Relaxed crystal structures

CuAuS (Cmcm), relaxed in HSE06:
{"group": "Cmcm", "cell": {"a": 4.045, "b": 6.99, "c": 8.174}, "sites": [["Au", "4a", 0, 0, 0], ["Cu", "4c", 0, 0.502, 0.25], ["S", "4c", 0, 0.8371, 0.25]]}

KAuSe (Cmcm), relaxed in HSE06:
{"group": "Cmcm", "cell": {"a": 6.577, "b": 8.148, "c": 7.072}, "sites": [["Au", "4a", 0, 0, 0], ["K", "4c", 0, 0.6353, 0.25], ["Se", "4c", 0, 0.2049, 0.25]]}

TlAuSe (Cmcm), relaxed in HSE06:
{"group": "Cmcm", "cell": {"a": 6.667, "b": 7.789, "c": 7.094}, "sites": [["Au", "4a", 0, 0, 0], ["Tl", "4c", 0, 0.6624, 0.25], ["Se", "4c", 0, 0.215, 0.25]]}

BaPtSe (Cmcm), relaxed in HSE06:
{"group": "Cmcm", "cell": {"a": 6.402, "b": 7.725, "c": 7.035}, "sites": [["Pt", "4a", 0, 0, 0], ["Ba", "4c", 0, 0.6598, 0.25], ["Se", "4c", 0, 0.2164, 0.25]]}

LiAuSe (Cmcm), relaxed in HSE06:
{"group": "Cmcm", "cell": {"a": 4.59, "b": 7.59, "c": 7.999}, "sites": [["Au", "4a", 0, 0, 0], ["Li", "4c", 0, 0.5296, 0.25], ["Se", "4c", 0, 0.1825, 0.25]]}

LiAuTe (Cmcm), relaxed in HSE06:
{"group": "Cmcm", "cell": {"a": 4.763, "b": 8.555, "c": 8.193}, "sites": [["Au", "4a", 0, 0, 0], ["Li", "4c", 0, 0.5193, 0.25], ["Te", "4c", 0, 0.1864, 0.25]]}

CuAuS (Cmcm), relaxed in HSE06:
{"group": "Cmcm", "cell": {"a": 4.485, "b": 8.278, "c": 7.07}, "sites": [["Cu", "4a", 0, 0, 0], ["Au", "4c", 0, 0.7311, 0.25], ["S", "4c", 0, 0.1538, 0.25]]}

MgAuAs (Cmcm), relaxed in HSE06:
{"group": "Cmcm", "cell": {"a": 4.536, "b": 7.911, "c": 8.268}, "sites": [["Au", "4a", 0, 0, 0], ["Mg", "4c", 0, 0.5024, 0.25], ["As", "4c", 0, 0.1704, 0.25]]}

NaAuTe (Cmcm), relaxed in HSE06:
{"group": "Cmcm", "cell": {"a": 6.181, "b": 7.736, "c": 7.723}, "sites": [["Au", "4a", 0, 0, 0], ["Na", "4c", 0, 0.6574, 0.25], ["Te", "4c", 0, 0.2245, 0.25]]}

AgAuTe (Cmcm), relaxed in HSE06:
{"group": "Cmcm", "cell": {"a": 4.784, "b": 8.739, "c": 8.059}, "sites": [["Au", "4a", 0, 0, 0], ["Ag", "4c", 0, 0.5187, 0.25], ["Te", "4c", 0, 0.1889, 0.25]]}

AgCuSe (Cmcm), relaxed in HSE06:
{"group": "Cmcm", "cell": {"a": 4.189, "b": 7.201, "c": 8.389}, "sites": [["Ag", "4a", 0, 0, 0], ["Cu", "4c", 0, 0.4608, 0.25], ["Se", "4c", 0, 0.7998, 0.25]]}
